Relaxed surfaces of IrPb (P63/mmc)

Miller indices refer to the conventional cell with roughly a = 4.1 Å, c = 5.6 Å. A slab's termination, or an adsorbate's site, needn't be the most stable one. Unless it was free, the lattice is the bulk crystal's, which may come from another functional.

A (10-10) slab (6 Ir and 6 Pb atoms), relaxed in RPBE:
12
Lattice="4.2425 0 0 0 5.6815 0 0 0 24.2176" pbc="T T F"
Pb 0 4.261 7.387
Ir 2.121 0.09 8.396
Ir 2.121 2.751 8.396
Pb 0 1.42 9.693
Pb 2.121 4.261 10.798
Ir 0 0 12.109
Ir 0 2.841 12.109
Pb 2.121 1.42 13.42
Pb 0 4.261 14.524
Ir 2.121 2.931 15.821
Ir 2.121 5.591 15.821
Pb 0 1.42 16.83

A (10-10) slab with O added as an adsorbate (12 Ir, 1 O and 12 Pb atoms), relaxed in RPBE with the first 14 atoms held:
25
Lattice="4.2425 5.6815 0 -4.2425 5.6815 0 0 0 24.2176" pbc="T T F"
Pb 0 4.261 6.137
Pb 0 9.943 6.137
Ir -2.121 5.772 7.146
Ir 2.121 5.772 7.146
Ir -2.121 8.432 7.146
Ir 2.121 8.432 7.146
Pb 0 1.42 8.443
Pb 0 7.102 8.443
Pb -2.121 4.261 9.548
Pb 2.121 4.261 9.548
Ir 0 0 10.859
Ir 0 2.841 10.859
Ir 0 5.682 10.859
Ir 0 8.522 10.859
Pb -2.121 7.03 12.027
Pb 2.122 7.174 12.027
Pb 0.168 4.261 13.328
Pb -0.149 9.943 13.33
Ir 2.131 5.948 14.487
Ir -2.112 8.255 14.487
Ir -2.11 2.829 14.712
Ir -2.11 5.693 14.712
Pb 0.012 1.42 16.021
O -2.101 4.261 15.996
Pb 0.012 7.102 16.021

A (10-10) slab with O2H added as an adsorbate (1 H, 12 Ir, 2 O and 12 Pb atoms), relaxed in RPBE with the first 14 atoms held:
27
Lattice="4.2425 5.6815 0 -4.2425 5.6815 0 0 0 24.2176" pbc="T T F"
Pb 0 4.261 6.137
Pb 0 9.943 6.137
Ir -2.121 5.772 7.146
Ir 2.121 5.772 7.146
Ir -2.121 8.432 7.146
Ir 2.121 8.432 7.146
Pb 0 1.42 8.443
Pb 0 7.102 8.443
Pb -2.121 4.261 9.548
Pb 2.121 4.261 9.548
Ir 0 0 10.859
Ir 0 2.841 10.859
Ir 0 5.682 10.859
Ir 0 8.522 10.859
Pb -2.116 7.02 12.015
Pb 2.126 7.183 12.015
Pb 0.146 4.261 13.321
Pb -0.212 9.942 13.375
Ir 2.008 6.021 14.473
Ir -2.233 8.182 14.472
Ir -2.13 5.702 14.735
Ir 2.112 8.501 14.733
O -1.771 4.26 15.939
Pb -0.138 0.822 16.285
Pb -0.138 7.698 16.285
O -0.476 9.943 17.197
H 2.824 4.261 17.444

A (10-10) slab with O2H added as an adsorbate (1 H, 12 Ir, 2 O and 12 Pb atoms), relaxed in RPBE with the first 14 atoms held:
27
Lattice="4.2425 5.6815 0 -4.2425 5.6815 0 0 0 24.2176" pbc="T T F"
Pb 0 4.261 6.137
Pb 0 9.943 6.137
Ir -2.121 5.772 7.146
Ir 2.121 5.772 7.146
Ir -2.121 8.432 7.146
Ir 2.121 8.432 7.146
Pb 0 1.42 8.443
Pb 0 7.102 8.443
Pb -2.121 4.261 9.548
Pb 2.121 4.261 9.548
Ir 0 0 10.859
Ir 0 2.841 10.859
Ir 0 5.682 10.859
Ir 0 8.522 10.859
Pb 2.125 7.13 12.095
Pb -2.132 7.111 12.242
Pb -0.043 4.209 13.261
Pb -0.052 9.916 13.305
Ir 2.013 5.69 14.414
Ir -2.09 2.852 14.611
Ir -2.135 5.52 14.612
Ir 2.052 2.987 14.717
Pb -0.049 7.121 15.586
Pb -0.062 1.093 15.846
O 1.357 3.118 16.639
H -0.307 4.131 16.577
O 0.534 4.279 17.081

A (10-10) slab (12 Ir and 12 Pb atoms), relaxed in RPBE with the first 14 atoms held:
24
Lattice="4.2425 5.6815 0 -4.2425 5.6815 0 0 0 24.2176" pbc="T T F"
Pb 0 4.261 6.137
Pb 0 9.943 6.137
Ir -2.121 5.772 7.146
Ir 2.121 5.772 7.146
Ir -2.121 8.432 7.146
Ir 2.121 8.432 7.146
Pb 0 1.42 8.443
Pb 0 7.102 8.443
Pb -2.121 4.261 9.548
Pb 2.121 4.261 9.548
Ir 0 0 10.859
Ir 0 2.841 10.859
Ir 0 5.682 10.859
Ir 0 8.522 10.859
Pb -2.12 7.103 12.167
Pb 2.122 7.103 12.167
Pb -0.004 4.26 13.28
Pb -0.004 9.945 13.279
Ir -2.127 2.928 14.571
Ir 2.12 2.928 14.571
Ir -2.125 5.596 14.571
Ir 2.117 5.596 14.571
Pb -0.004 1.423 15.6
Pb -0.003 7.101 15.592
